Relaxed structures from a DFT study of an O vacancy in amorphous In-Ga-Zn oxide (In:Ga:Zn = 3:1:1)

They can include metastable forms and reference structures, such as a clean host or a free molecule. Learned potentials proposed many of the starting structures, and made any amorphous part.

A periodic cell (Ga14In42O97Zn14, charge +2), relaxed in HSE06:
167
Lattice="12.9138 0 0 0 12.9138 0 0 0 12.9138" pbc="T T T"
In 5.043 7.341 0.128
O 3.838 12.509 0.145
In 4.915 10.703 0.198
O 11.228 1.821 0.327
Ga 5.12 0.88 0.437
Ga 9.356 1.438 0.431
O 4.046 2.499 0.435
O 1.143 5.95 0.577
O 11.726 8.349 0.638
O 8.792 9.637 0.556
In 2 2.425 0.747
O 11.354 4.826 1.027
Zn 2.418 9.083 1.027
In 0.076 12.687 0.965
O 8.591 6.039 1.16
O 5.999 5.177 1.252
Ga 2.8 5.86 1.322
O 1.114 10.8 1.263
O 6.452 11.749 1.275
O 6.224 8.383 1.589
O 11.366 11.273 1.62
Ga 11.812 2.966 1.721
In 12.472 6.622 1.727
Ga 12.542 9.676 1.727
O 6.039 1.524 1.849
O 3.636 7.402 1.758
O 1.867 0.6 2.014
O 3.847 10.193 2.029
O 0.687 3.132 2.143
O 8.913 1.085 2.155
In 5.168 3.483 2.168
O 1.041 8.318 2.168
In 7.532 10.059 2.186
O 3.173 4.354 2.269
Ga 7.28 0.199 2.502
In 7.093 6.592 2.642
In 2.727 11.761 2.613
O 12.063 0.774 2.659
In 9.78 4.976 2.754
O 10.845 3.287 3.239
In 4.682 8.621 3.183
O 8.39 11.657 3.163
In 10.3 12.581 3.172
O 8.342 8.408 3.365
O 11.059 6.546 3.471
O 11.949 9.294 3.453
O 0.851 6.059 3.629
O 7.972 5.045 3.686
In 0.806 0.946 3.851
In 1.912 4.118 3.916
Ga 1.443 7.838 3.9
O 6.074 9.993 4.041
O 5.79 7.107 4.145
In 10.249 8.441 4.138
O 1.108 11.646 4.098
O 5.321 3.325 4.165
O 6.634 0.573 4.32
O 2.453 2.097 4.519
O 3.167 7.961 4.492
O 3.821 12.33 4.49
Zn 4.488 1.624 4.692
O 10.824 11.134 4.716
Ga 12.594 10.483 4.835
O 9.952 0.883 4.954
Zn 6.819 4.288 5.042
In 12.217 5.643 5.122
In 5.852 11.746 5.084
Zn 8.146 1.435 5.2
In 11.205 2.564 5.29
O 0.259 3.761 5.256
O 0.657 8.774 5.285
In 7.404 8.9 5.319
O 10.499 4.585 5.635
In 4.336 6.565 5.559
O 2.966 4.872 5.682
O 12.84 1.199 5.827
In 2.267 11.578 5.889
O 9.296 8.258 5.967
Zn 1.424 2.386 6.248
O 8.041 3.181 6.178
O 7.735 10.933 6.219
In 9.732 11.849 6.285
O 5.71 5.256 6.447
O 0.131 11.151 6.537
O 5.019 1.835 6.592
O 0.401 6.47 6.7
O 5.982 8.195 6.669
O 2.712 9.848 6.789
Ga 1.593 8.32 6.862
In 4.306 3.834 7.138
O 5.147 11.46 7.081
O 8.242 0.534 7.218
Ga 9.498 4.384 7.17
Zn 1.713 5.12 7.228
O 3.267 7.372 7.313
In 4.548 9.437 7.461
O 2.114 12.871 7.452
Zn 6.757 6.639 7.625
O 10.797 0.038 7.705
In 6.921 2.2 7.672
O 2.629 2.578 7.667
O 10.601 2.787 7.657
In 12.894 0.097 7.771
O 10.367 10.382 7.795
Zn 9.475 8.713 7.897
O 8.24 5.459 7.967
Zn 12.333 9.981 7.982
In 7.005 11.9 8.034
In 3.878 0.736 8.074
O 0.576 8.509 8.378
Ga 9.687 1.321 8.492
O 10.788 5.182 8.553
O 0.491 4.493 8.743
O 3.166 4.906 8.654
In 12.444 6.608 8.677
O 5.654 3.421 8.792
O 5.831 0.559 8.882
Ga 11.787 3.579 8.979
Ga 3.748 6.613 8.984
O 7.963 8.061 9.028
O 10.831 7.853 9.158
O 0.059 1.862 9.308
O 8.309 2.331 9.261
O 5.562 6.591 9.326
O 12.528 11.509 9.3
O 4.517 9.23 9.49
In 1.918 3.028 9.579
In 9.29 6.401 9.621
In 10.347 11.555 9.577
O 8.178 11.535 9.662
Zn 6.459 4.896 9.816
O 3.457 1.48 10.143
O 10.338 0.7 10.186
O 2.578 7.25 10.232
In 6.371 8.57 10.259
In 5.568 2.01 10.404
In 2.669 9.31 10.601
Zn 9.149 3.186 10.744
O 2.196 11.376 10.728
O 11.17 3.475 10.788
O 8.19 4.985 10.774
O 12.601 6.314 10.89
Ga 0.373 11.108 10.928
O 10.544 10.056 11.063
In 12.02 1.386 11.232
In 11.674 8.268 11.287
O 0.595 9.315 11.291
Zn 2.707 0.16 11.47
O 2.119 3.833 11.499
O 5.829 3.82 11.467
In 1.634 5.89 11.46
In 7.416 12.006 11.537
O 10.078 6.832 11.633
O 6.272 10.301 11.575
O 6.184 0.721 11.856
O 6.795 7.318 11.914
Zn 4.036 4.035 12.014
Zn 11.255 5.138 11.958
O 12.185 12.169 11.995
O 1.07 1.153 12.297
O 3.729 9.045 12.435
O 3.655 5.849 12.526
O 8.608 2.925 12.616
O 9.063 12.657 12.578
In 7.44 4.652 12.725
In 8.684 7.731 12.844
In 10.279 10.99 12.841

A periodic cell (Ga14In42O97Zn14, charge +2), relaxed in r2SCAN:
167
Lattice="12.9138 0 0 0 12.9138 0 0 0 12.9138" pbc="T T T"
O 3.749 12.604 0.262
Ga 5.106 0.941 0.374
O 11.361 1.799 0.433
O 4.073 2.532 0.421
O 8.614 9.764 0.361
Ga 9.497 1.362 0.455
O 1.132 5.997 0.653
O 11.662 8.499 0.744
In 2.023 2.518 0.773
Zn 2.307 8.989 0.986
In 0.08 12.806 1.004
O 11.317 4.916 1.066
O 8.6 6.06 1.139
O 6.005 5.16 1.193
Ga 2.841 5.838 1.277
O 1.112 10.895 1.283
O 6.838 11.847 1.395
O 6.232 8.263 1.481
O 11.336 11.355 1.644
O 6.12 1.631 1.722
Ga 11.821 3.126 1.72
O 3.612 7.411 1.697
O 3.848 10.152 1.722
In 12.43 6.719 1.765
Ga 12.555 9.806 1.82
O 1.893 0.696 2.061
O 0.681 3.255 2.137
In 5.173 3.522 2.148
In 7.372 9.978 2.075
O 9.071 0.871 2.203
O 3.174 4.343 2.253
O 0.972 8.39 2.258
Ga 7.297 0.409 2.403
In 2.947 11.867 2.357
In 7.064 6.551 2.58
O 12.196 0.705 2.835
In 9.811 5.099 2.884
In 4.683 8.678 3.047
O 10.813 3.303 3.235
O 8.337 8.486 3.248
In 10.464 12.57 3.26
O 11.062 6.752 3.533
O 11.96 9.709 3.607
O 7.939 5.022 3.67
O 0.839 6.065 3.666
In 1.873 4.143 3.912
Ga 1.556 7.768 3.894
O 6.092 10.084 3.903
In 0.956 0.81 3.995
O 5.402 3.223 4.123
O 5.875 7.241 4.122
O 7.098 0.412 4.227
In 10.177 8.8 4.164
O 1.43 11.565 4.237
O 4.072 12.543 4.167
O 3.262 7.993 4.425
O 9.695 10.988 4.377
Zn 4.393 1.643 4.634
O 2.448 2.157 4.569
Ga 0.126 10.366 4.933
O 10.185 0.819 5.038
Zn 6.867 4.204 5.038
In 6.008 11.822 5.092
Zn 8.388 1.401 5.237
In 12.191 5.779 5.209
In 11.306 2.613 5.279
O 0.231 3.84 5.311
O 0.736 8.645 5.308
In 7.272 8.823 5.281
O 10.474 4.642 5.595
O 3.016 4.86 5.629
In 4.423 6.625 5.575
In 2.856 11.605 5.807
O 0.003 1.22 5.891
O 9.209 8.282 5.953
O 8.127 3.107 6.146
Zn 1.397 2.525 6.305
O 7.532 10.86 6.294
In 9.785 11.738 6.328
O 5.781 5.214 6.372
O 5.073 1.784 6.485
O 12.422 11.084 6.454
O 5.817 8.092 6.65
O 0.383 6.536 6.813
O 2.765 9.779 6.751
O 4.755 11.688 6.787
Ga 1.641 8.278 6.922
In 4.37 3.79 7.085
O 8.332 0.416 7.225
Ga 9.534 4.347 7.167
Zn 1.868 5.282 7.236
O 3.089 7.102 7.248
O 2.107 12.702 7.394
In 6.949 2.067 7.591
O 2.708 2.469 7.62
O 10.657 2.78 7.633
Zn 6.79 6.587 7.617
In 4.616 9.57 7.602
In 0.024 0.016 7.719
O 10.834 12.901 7.794
Zn 9.401 8.663 7.89
O 10.186 10.381 7.945
In 3.914 0.654 7.994
O 8.224 5.316 7.994
Zn 12.163 9.907 8.092
In 7.154 11.744 8.267
Ga 9.727 1.321 8.479
O 0.721 8.677 8.496
O 10.844 5.17 8.553
O 5.722 3.321 8.735
O 3.286 4.793 8.659
O 5.88 0.472 8.782
O 0.559 4.507 8.77
In 12.572 6.567 8.825
O 6.064 10.165 8.887
Ga 11.855 3.564 8.99
Ga 3.748 6.608 9.009
O 8.007 7.869 8.973
O 10.955 7.884 9.134
O 8.304 2.277 9.245
O 0.141 1.889 9.301
O 5.598 6.444 9.29
O 12.622 11.48 9.343
O 4.053 8.561 9.424
In 2.046 3.063 9.521
In 9.34 6.33 9.607
Zn 6.581 4.782 9.732
In 10.368 11.665 9.703
O 2.117 6.826 9.968
O 8.282 11.69 10.002
O 3.53 1.454 10.106
In 6.294 8.527 10.093
O 10.404 0.862 10.232
In 5.734 1.885 10.344
In 2.186 8.906 10.272
Zn 9.212 3.027 10.767
O 11.224 3.501 10.828
O 8.286 4.868 10.786
O 12.493 6.294 11.037
Ga 0.449 11.152 11.017
O 2.348 11.336 11.009
O 10.547 10.059 11.065
In 12.121 1.463 11.236
In 11.579 8.269 11.324
Zn 2.635 0.332 11.413
O 5.915 3.698 11.442
O 0.485 9.34 11.368
In 1.517 5.701 11.542
O 2.151 3.707 11.566
O 9.985 6.876 11.644
O 6.114 0.521 11.837
O 6.721 7.297 11.78
O 5.98 10.167 11.754
Zn 4.124 4.019 11.929
In 7.379 11.726 11.906
Zn 11.124 5.154 11.998
O 12.213 12.206 12.015
O 3.313 8.786 12.21
O 1.093 1.19 12.333
In 4.114 10.724 12.351
O 3.638 5.812 12.455
O 9.152 12.65 12.582
O 8.711 2.852 12.684
In 7.495 4.586 12.72
In 8.518 7.763 12.804
In 10.335 10.97 12.847
In 4.95 7.453 12.873

A periodic cell (Ga14In42O97Zn14, charge +2), relaxed in HSE06:
167
Lattice="12.9138 0 0 0 12.9138 0 0 0 12.9138" pbc="T T T"
O 3.746 12.603 0.272
Ga 5.084 0.949 0.386
O 11.341 1.829 0.424
O 8.633 9.703 0.374
Ga 9.494 1.359 0.451
O 4.045 2.534 0.465
O 1.14 5.988 0.667
O 11.688 8.475 0.732
In 2.006 2.489 0.788
Zn 2.301 9.018 1.003
In 0.086 12.765 0.997
O 11.322 4.941 1.059
O 8.584 6.059 1.112
O 6.035 5.096 1.232
Ga 2.844 5.845 1.304
O 1.101 10.872 1.309
O 6.866 11.828 1.395
O 6.214 8.244 1.488
O 11.317 11.327 1.637
O 6.098 1.607 1.739
Ga 11.824 3.154 1.7
O 3.595 7.436 1.691
O 3.848 10.156 1.745
In 12.439 6.717 1.768
Ga 12.537 9.786 1.826
In 7.358 9.951 2.045
O 1.891 0.664 2.065
O 0.684 3.248 2.129
O 9.064 0.854 2.188
In 5.153 3.502 2.176
O 3.189 4.375 2.307
O 0.966 8.37 2.269
Ga 7.292 0.393 2.401
In 2.957 11.861 2.368
In 7.063 6.537 2.566
O 12.207 0.664 2.807
In 9.827 5.113 2.896
In 4.682 8.663 3.051
O 10.831 3.328 3.221
O 8.337 8.51 3.248
In 10.465 12.587 3.26
O 11.073 6.744 3.537
O 11.956 9.678 3.616
O 7.968 5.057 3.681
O 0.839 6.036 3.671
In 1.876 4.125 3.935
Ga 1.569 7.731 3.886
O 6.083 10.072 3.896
In 0.949 0.787 3.979
O 5.429 3.195 4.128
O 5.883 7.228 4.11
O 7.1 0.385 4.223
In 10.163 8.816 4.167
O 4.067 12.526 4.172
O 1.414 11.556 4.272
O 3.278 7.931 4.405
O 9.741 11.016 4.395
O 2.438 2.132 4.56
Zn 4.389 1.644 4.663
Ga 0.135 10.318 4.937
O 10.175 0.871 5.003
Zn 6.883 4.204 5.035
In 6.004 11.806 5.081
Zn 8.37 1.408 5.234
In 12.205 5.758 5.207
In 11.318 2.615 5.27
O 0.236 3.81 5.317
O 0.786 8.623 5.298
In 7.259 8.814 5.252
O 10.497 4.633 5.604
O 3.022 4.841 5.638
In 4.434 6.606 5.57
In 2.877 11.594 5.799
O -0.001 1.166 5.862
O 9.188 8.309 5.937
O 8.123 3.105 6.16
Zn 1.393 2.456 6.309
O 7.509 10.867 6.281
In 9.7 11.741 6.332
O 5.772 5.198 6.369
O 5.069 1.802 6.513
O 12.439 10.922 6.505
O 5.834 8.081 6.635
O 2.832 9.759 6.695
O 0.373 6.536 6.797
O 4.763 11.704 6.785
Ga 1.684 8.286 6.913
In 4.366 3.788 7.103
O 8.321 0.418 7.222
Ga 9.549 4.339 7.168
Zn 1.871 5.294 7.232
O 3.108 7.087 7.244
O 2.104 12.697 7.364
In 6.965 2.078 7.623
O 2.694 2.472 7.638
O 10.712 2.823 7.647
Zn 6.782 6.559 7.606
In 4.652 9.568 7.585
In 0.004 12.735 7.593
O 10.845 12.909 7.72
Zn 9.348 8.695 7.874
In 3.902 0.665 7.983
O 8.256 5.338 7.967
O 10.075 10.435 7.956
Zn 12.08 9.756 8.189
In 7.148 11.77 8.268
Ga 9.797 1.341 8.456
O 0.819 8.646 8.507
O 10.845 5.224 8.595
O 3.297 4.794 8.659
O 5.865 0.487 8.792
O 5.731 3.32 8.753
O 0.562 4.572 8.779
In 12.576 6.587 8.807
O 6.119 10.144 8.84
Ga 11.876 3.603 9.035
Ga 3.763 6.612 9.004
O 8.033 7.869 9.013
O 11.073 8.033 9.058
O 8.386 2.319 9.185
O 5.606 6.456 9.279
O 12.587 11.435 9.318
O 0.145 2.014 9.413
O 4.072 8.589 9.404
In 2.032 3.1 9.527
In 9.31 6.313 9.599
In 10.348 11.667 9.697
Zn 6.523 4.791 9.79
O 2.215 6.826 10.048
O 8.266 11.733 10.001
O 3.502 1.455 10.097
In 6.294 8.545 10.08
O 10.45 0.835 10.191
In 5.641 1.892 10.345
In 2.204 8.899 10.263
Zn 9.187 3.062 10.755
O 11.177 3.534 10.845
O 8.237 4.896 10.815
O 12.514 6.333 11.029
Ga 0.434 11.153 10.989
O 2.332 11.356 11.001
O 10.567 10.084 11.077
In 12.11 1.482 11.252
In 11.598 8.294 11.321
O 0.499 9.348 11.34
Zn 2.595 0.342 11.405
O 5.883 3.683 11.459
O 2.154 3.728 11.571
In 1.519 5.711 11.565
O 9.99 6.909 11.576
O 5.964 10.242 11.724
O 6.085 0.562 11.841
O 6.678 7.369 11.778
In 7.354 11.788 11.878
Zn 4.107 4.031 11.978
Zn 11.136 5.188 11.985
O 12.23 12.215 12.011
O 3.318 8.827 12.213
In 4.101 10.752 12.331
O 1.08 1.193 12.358
O 3.658 5.823 12.504
O 9.142 12.649 12.572
O 8.679 2.823 12.667
In 7.482 4.536 12.747
In 8.508 7.732 12.761
In 4.917 7.496 12.871
In 10.296 10.963 12.856

A periodic cell (Ga14In42O97Zn14, charge +2), relaxed in r2SCAN:
167
Lattice="12.9138 0 0 0 12.9138 0 0 0 12.9138" pbc="T T T"
In 10.245 11.226 0.019
Zn 10.135 5.662 0.092
O 8.483 10.033 0.292
O 3.72 12.591 0.338
Ga 5.143 0.861 0.357
O 4.045 2.482 0.397
O 11.288 1.838 0.516
Ga 9.394 1.689 0.622
O 1.081 5.933 0.712
In 2.019 2.478 0.933
O 8.425 6.274 0.85
O 11.659 8.367 0.948
Zn 2.317 8.94 0.952
In 0.089 12.777 1.066
O 5.929 5.226 1.206
O 6.448 11.938 1.192
Ga 2.81 5.764 1.303
O 1.096 10.883 1.286
O 6.292 8.332 1.389
O 6.234 1.67 1.591
O 11.117 5.062 1.564
O 3.635 7.324 1.705
O 3.803 10.106 1.705
O 11.384 11.336 1.712
Ga 12.598 9.751 1.882
In 5.167 3.469 2.039
In 12.495 6.639 2.014
Ga 11.815 2.647 2.121
In 7.334 10.155 2.116
O 1.79 0.669 2.212
O 3.088 4.23 2.248
O 0.606 3.26 2.26
O 1.065 8.352 2.269
In 2.974 11.89 2.271
Ga 7.309 0.262 2.369
O 8.933 1.315 2.396
In 7.13 6.632 2.518
O 12.096 0.797 2.901
In 4.64 8.665 3.018
O 8.454 11.686 2.98
O 8.337 8.525 3.242
In 10.339 12.514 3.24
In 9.928 4.998 3.405
O 10.726 3.092 3.521
O 7.918 5.033 3.603
O 12.076 9.359 3.607
O 0.838 6.12 3.827
O 11.075 6.741 3.852
O 5.975 10.116 3.884
O 5.222 3.275 4.048
In 1.821 4.103 3.98
Ga 1.447 7.919 4.022
O 5.849 7.23 4.05
O 3.902 12.51 4.125
In 0.863 0.732 4.172
O 6.818 0.689 4.173
In 10.19 8.728 4.17
Zn 8.455 1.806 4.363
O 3.211 8.028 4.439
O 1.1 11.55 4.411
Zn 4.271 1.635 4.552
O 2.314 2.12 4.681
O 10.669 10.968 4.764
Zn 6.67 4.268 4.875
In 5.918 11.94 4.993
O 9.994 0.793 5.069
Ga 12.595 10.448 5.099
In 7.207 8.893 5.188
O 0.141 3.81 5.386
In 12.243 5.8 5.417
In 11.271 2.507 5.519
In 4.375 6.626 5.53
O 0.631 8.706 5.502
O 10.418 4.677 5.633
O 2.992 4.826 5.643
In 2.73 11.508 5.771
O 8.041 3.086 5.892
O 9.111 8.41 5.939
O 7.501 11.056 6.124
O 12.802 1.156 6.186
In 9.475 11.882 6.16
O 5.753 5.224 6.315
O 5.038 1.685 6.353
Zn 1.274 2.546 6.5
O 5.826 8.115 6.583
O 2.824 9.721 6.748
O 4.688 11.663 6.674
O 12.467 11.067 6.84
Ga 9.184 4.261 6.918
In 4.394 3.724 7.04
O 0.435 6.484 7.016
Ga 1.719 8.267 6.973
In 6.934 1.804 7.213
O 3.119 7.035 7.249
Zn 1.885 5.202 7.297
O 2.166 12.592 7.432
O 8.578 0.465 7.473
Zn 6.778 6.64 7.529
O 2.807 2.364 7.571
In 4.681 9.639 7.553
O 10.399 2.876 7.67
Zn 9.361 8.833 7.812
O 8.229 5.369 7.944
In 3.986 0.547 7.956
O 9.564 10.788 7.963
In 0.181 12.786 8.05
Zn 12.279 9.744 8.2
O 0.512 3.847 8.419
In 7.447 11.662 8.414
O 5.971 3.204 8.48
O 6.04 0.374 8.61
O 3.304 4.709 8.65
O 0.942 8.642 8.629
Ga 9.61 1.417 8.712
O 10.968 5.453 8.721
O 11.042 8.33 8.789
O 6.224 10.124 8.761
Ga 11.67 3.772 8.894
In 12.571 6.861 8.934
Ga 3.78 6.552 8.988
O 8.056 7.942 9.002
O 5.63 6.398 9.173
O 11.041 0.447 9.282
O 4.107 8.566 9.371
In 2.154 2.906 9.491
Zn 6.615 4.725 9.536
O 12.594 11.217 9.503
In 9.329 6.426 9.611
O 0.867 1.106 9.741
O 8.282 2.135 9.72
In 10.407 11.364 9.787
O 3.74 1.42 10.037
In 6.213 8.524 10.043
O 2.244 6.747 10.051
In 6.018 1.837 10.195
O 8.415 11.789 10.276
In 2.27 8.847 10.357
O 11.193 3.032 10.518
O 8.264 4.966 10.704
Zn 9.273 3.274 10.924
O 12.544 6.467 10.984
Zn 2.432 0.402 11.106
O 2.338 11.333 11.052
In 12.247 1.354 11.195
Ga 0.47 11.074 11.177
O 5.858 3.73 11.267
O 10.607 9.991 11.34
O 2.079 3.654 11.477
In 1.455 5.645 11.588
O 0.595 9.284 11.587
O 5.958 10.156 11.631
O 6.053 0.501 11.736
O 9.877 7.083 11.657
O 6.587 7.23 11.688
In 11.683 8.247 11.739
Zn 4.044 3.888 11.836
In 7.319 11.761 12.049
O 12.152 12.237 12.032
O 3.379 8.774 12.22
In 4.147 10.758 12.371
O 1.083 1.166 12.501
O 3.59 5.694 12.485
In 7.247 4.767 12.562
In 8.231 8.075 12.67
O 9.071 0.024 12.787
O 8.825 3.298 12.837
In 4.899 7.358 12.9

A periodic cell (Ga14In42O97Zn14, charge +2), relaxed in HSE06:
167
Lattice="12.9138 0 0 0 12.9138 0 0 0 12.9138" pbc="T T T"
In 10.235 11.208 0.022
Zn 10.151 5.794 0.112
O 8.483 10.005 0.276
Ga 5.144 0.862 0.371
O 4.026 2.475 0.42
O 3.752 12.575 0.4
O 11.277 1.828 0.528
Ga 9.395 1.646 0.634
O 1.097 5.929 0.705
O 8.382 6.272 0.805
O 11.691 8.356 0.925
In 2.024 2.432 0.978
Zn 2.316 8.97 0.983
In 0.108 12.738 1.056
O 5.963 5.16 1.239
O 6.489 11.918 1.19
Ga 2.823 5.761 1.303
O 1.094 10.855 1.303
O 6.295 8.319 1.385
O 6.211 1.648 1.622
O 11.096 5.15 1.571
O 3.638 7.33 1.693
O 3.802 10.1 1.741
O 11.384 11.326 1.698
Ga 12.588 9.738 1.892
In 12.524 6.642 2.014
Ga 11.833 2.572 2.141
In 5.151 3.446 2.06
In 7.358 10.139 2.111
O 1.782 0.626 2.216
O 0.608 3.23 2.262
O 3.085 4.235 2.264
O 1.056 8.338 2.29
In 2.998 11.879 2.301
Ga 7.316 0.239 2.374
O 8.935 1.289 2.405
In 7.131 6.618 2.506
O 12.105 0.757 2.903
In 4.654 8.649 3.014
O 8.476 11.662 2.975
O 8.351 8.517 3.24
In 10.344 12.489 3.251
In 9.955 4.996 3.411
O 10.759 3.099 3.513
O 7.956 5.068 3.619
O 12.053 9.37 3.616
O 0.84 6.106 3.825
O 11.085 6.736 3.887
O 5.989 10.1 3.876
In 1.823 4.097 3.982
O 5.857 7.217 4.035
Ga 1.463 7.896 4.03
O 5.24 3.259 4.054
O 3.9 12.498 4.146
O 6.811 0.643 4.17
In 0.865 0.713 4.173
In 10.19 8.707 4.186
Zn 8.429 1.752 4.405
O 3.227 7.999 4.423
O 1.112 11.552 4.429
Zn 4.279 1.631 4.581
O 2.308 2.107 4.659
O 10.681 10.981 4.789
Zn 6.684 4.272 4.867
In 5.913 11.911 4.997
O 10 0.789 5.072
Ga 12.603 10.448 5.102
In 7.21 8.882 5.173
O 0.145 3.804 5.374
In 12.251 5.779 5.411
In 11.275 2.505 5.511
In 4.383 6.624 5.525
O 0.652 8.703 5.493
O 10.43 4.652 5.637
O 2.993 4.825 5.634
In 2.727 11.52 5.793
O 8.03 3.077 5.91
O 9.102 8.43 5.935
O 7.497 11.052 6.113
O 12.8 1.154 6.172
In 9.449 11.874 6.153
O 5.743 5.221 6.303
O 5.05 1.71 6.38
Zn 1.277 2.535 6.479
O 5.828 8.114 6.563
O 2.847 9.723 6.724
O 4.687 11.673 6.677
O 12.517 11.065 6.839
Ga 9.186 4.25 6.915
In 4.389 3.739 7.043
O 0.405 6.474 7.015
Ga 1.733 8.284 6.97
O 3.116 7.04 7.236
In 6.931 1.836 7.27
Zn 1.881 5.223 7.278
O 2.173 12.614 7.439
O 8.556 0.468 7.458
Zn 6.772 6.627 7.526
In 4.696 9.645 7.53
O 2.802 2.383 7.561
O 10.404 2.878 7.666
Zn 9.352 8.843 7.821
In 3.987 0.572 7.949
O 8.236 5.363 7.937
O 9.553 10.807 7.963
In 0.184 12.791 8.043
Zn 12.316 9.756 8.209
O 0.491 3.855 8.422
In 7.443 11.686 8.425
O 5.938 3.22 8.508
O 6.027 0.384 8.626
O 3.294 4.727 8.624
O 0.961 8.617 8.627
Ga 9.611 1.413 8.684
O 6.258 10.116 8.707
O 10.944 5.45 8.778
O 11.054 8.363 8.756
Ga 11.658 3.77 8.908
In 12.521 6.875 8.905
Ga 3.786 6.56 8.972
O 8.058 7.936 9.016
O 5.625 6.409 9.161
O 11.029 0.441 9.258
O 4.107 8.602 9.347
In 2.14 2.935 9.464
O 12.595 11.244 9.493
Zn 6.574 4.734 9.586
In 9.283 6.401 9.626
O 0.849 1.128 9.735
O 8.265 2.144 9.657
In 10.399 11.378 9.775
O 3.728 1.442 10.013
In 6.201 8.563 10.018
O 2.325 6.756 10.106
In 5.978 1.84 10.203
O 8.409 11.786 10.278
In 2.278 8.829 10.355
O 11.175 3.003 10.516
O 8.241 4.962 10.743
Zn 9.244 3.244 10.911
O 12.581 6.52 10.955
Zn 2.391 0.439 11.056
O 2.333 11.383 11.07
In 12.253 1.361 11.208
Ga 0.472 11.091 11.158
O 5.846 3.714 11.29
O 10.649 10.031 11.33
O 2.084 3.686 11.425
O 0.604 9.306 11.544
In 1.46 5.657 11.586
O 9.872 7.139 11.638
O 5.924 10.223 11.591
O 6.05 0.522 11.749
O 6.533 7.312 11.661
In 11.697 8.277 11.719
Zn 4.028 3.889 11.856
In 7.311 11.774 12.045
O 12.174 12.255 12.032
O 3.369 8.816 12.227
In 4.124 10.791 12.349
O 1.079 1.185 12.514
O 3.615 5.698 12.506
In 7.26 4.678 12.608
In 8.186 8.069 12.644
O 8.768 3.197 12.809
O 9.077 12.906 12.783
In 4.872 7.399 12.882
